Relaxed surfaces of Sn2S3 (Pnma)

Miller indices refer to the conventional cell with roughly a = 8.9 Å, b = 3.8 Å, c = 14.0 Å. A slab's termination, or an adsorbate's site, needn't be the most stable one. Unless it was free, the lattice is the bulk crystal's, which may come from another functional.

A (001) slab (12 S and 8 Sn atoms), relaxed in r2SCAN+rVV10:
20
Lattice="3.7577 0 0 0 8.9744 0 0 0 27.2991" pbc="T T F"
S 2.818 6.366 7.133
Sn 0.939 4.684 7.858
S 0.939 0.226 8.591
Sn 2.818 7.572 9.33
S 2.818 3.022 10.086
S 0.939 5.981 10.147
Sn 0.939 1.438 10.844
S 2.818 8.776 11.61
Sn 2.818 4.277 12.513
S 0.939 2.53 13.111
S 0.939 7.017 14.188
Sn 2.818 8.764 14.786
S 2.818 4.288 15.689
Sn 0.939 5.926 16.455
S 0.939 1.494 17.152
S 2.818 7.509 17.213
Sn 2.818 3.085 17.969
S 0.939 4.714 18.709
Sn 0.939 0.197 19.441
S 2.818 1.879 20.166

A (101) slab (24 S and 16 Sn atoms), relaxed in r2SCAN+rVV10:
40
Lattice="3.7577 0 0 0 16.6991 0 0 0 31.641" pbc="T T F"
Sn 0.939 16.072 7.3
S 2.818 0.914 8.209
S 0.939 6.714 9.429
S 0.939 14.867 9.588
Sn 0.939 4.064 9.735
Sn 2.818 16.408 10.474
S 2.818 9.484 11.03
Sn 2.818 6.958 11.158
S 0.939 1.284 11.339
S 2.818 4.419 11.493
S 0.939 12.21 12.58
S 2.818 15.296 12.741
Sn 0.939 9.725 12.819
S 0.939 7.132 12.968
Sn 0.939 0.161 13.69
Sn 2.818 12.563 14.388
S 2.818 1.661 14.543
S 2.818 9.865 14.578
Sn 0.939 4.561 14.681
S 2.818 5.995 15.83
S 0.939 15.527 15.811
Sn 2.818 0.262 16.96
S 0.939 3.162 17.098
S 0.939 11.657 17.063
Sn 0.939 8.959 17.253
Sn 2.818 4.662 17.951
S 2.818 14.39 18.673
Sn 2.818 11.797 18.822
S 0.939 6.226 18.9
S 2.818 9.312 19.061
S 0.939 0.404 20.148
S 2.818 3.539 20.302
Sn 0.939 14.564 20.483
S 0.939 12.038 20.611
Sn 0.939 5.114 21.167
Sn 2.818 0.759 21.906
S 2.818 6.655 22.053
S 2.818 14.808 22.212
S 0.939 3.909 23.432
Sn 2.818 5.45 24.341

A (102) slab (24 S and 16 Sn atoms), relaxed in r2SCAN+rVV10 with the first 20 atoms held:
40
Lattice="3.7577 0 0 0 22.814 0 0 0 29.0155" pbc="T T F"
S 0.939 12.595 12.516
Sn 0.939 5.143 12.68
S 2.818 21.747 12.726
Sn 0.939 0.701 13.132
S 2.818 15.723 13.135
S 2.818 6.898 13.269
S 2.818 2.412 13.477
Sn 0.939 10.095 13.639
S 0.939 18.79 13.65
Sn 2.818 13.337 14.096
Sn 0.939 16.538 14.756
S 2.818 11.084 15.202
Sn 2.818 19.78 15.213
S 0.939 4.648 15.375
S 0.939 0.163 15.583
Sn 2.818 6.359 15.72
S 0.939 14.152 15.717
S 0.939 8.127 16.126
Sn 2.818 1.917 16.172
S 2.818 17.28 16.336
Sn 0.939 20.941 7.3
S 2.818 22.681 7.712
S 0.939 20.468 9.847
Sn 2.818 22.204 10.217
S 0.939 1.147 10.612
S 0.939 19.629 18.082
S 2.818 5.987 18.284
Sn 0.939 7.757 18.637
S 2.818 22.716 18.689
S 2.818 9.497 18.978
Sn 0.939 17.155 19.006
S 0.939 2.961 19.201
Sn 2.818 20.317 19.713
Sn 0.939 0.654 20.328
S 2.818 18.008 20.653
Sn 2.818 3.847 20.758
S 0.939 7.326 21.157
S 0.939 21.136 21.316
Sn 2.818 9.079 21.535
S 2.818 1.457 21.891

A (100) slab (24 S and 16 Sn atoms), relaxed in r2SCAN+rVV10:
40
Lattice="3.7577 0 0 0 14.0826 0 0 0 36.3336" pbc="T T F"
Sn 0.939 2.239 7.159
S 0.939 14.029 8.355
S 2.818 2.979 8.78
Sn 2.818 0.692 9.975
S 2.818 12.566 11.178
S 0.939 1.521 11.56
Sn 0.939 4.713 11.709
Sn 0.939 13.317 12.836
S 0.939 7.131 12.892
S 2.818 4.068 13.388
S 0.939 11.079 13.938
S 2.818 0.06 14.378
Sn 2.818 6.381 14.458
Sn 2.818 11.717 15.665
S 2.818 8.572 15.773
Sn 0.939 2.36 16.103
S 0.939 5.568 16.093
Sn 0.939 7.772 17.408
S 0.939 14.03 17.367
S 2.818 2.99 17.836
S 0.939 10.032 18.497
Sn 2.818 0.731 18.926
S 2.818 6.988 18.967
Sn 2.818 9.401 20.23
S 2.818 12.609 20.241
S 0.939 1.531 20.561
Sn 0.939 4.675 20.669
Sn 0.939 13.423 21.876
S 0.939 7.101 21.955
S 2.818 4.037 22.395
S 0.939 11.11 22.946
S 2.818 0.09 23.442
Sn 2.818 6.276 23.497
Sn 2.818 11.754 24.625
S 2.818 8.562 24.773
S 0.939 5.524 25.156
Sn 0.939 7.734 26.358
S 0.939 10.02 27.553
S 2.818 6.988 27.979
Sn 2.818 9.28 29.174
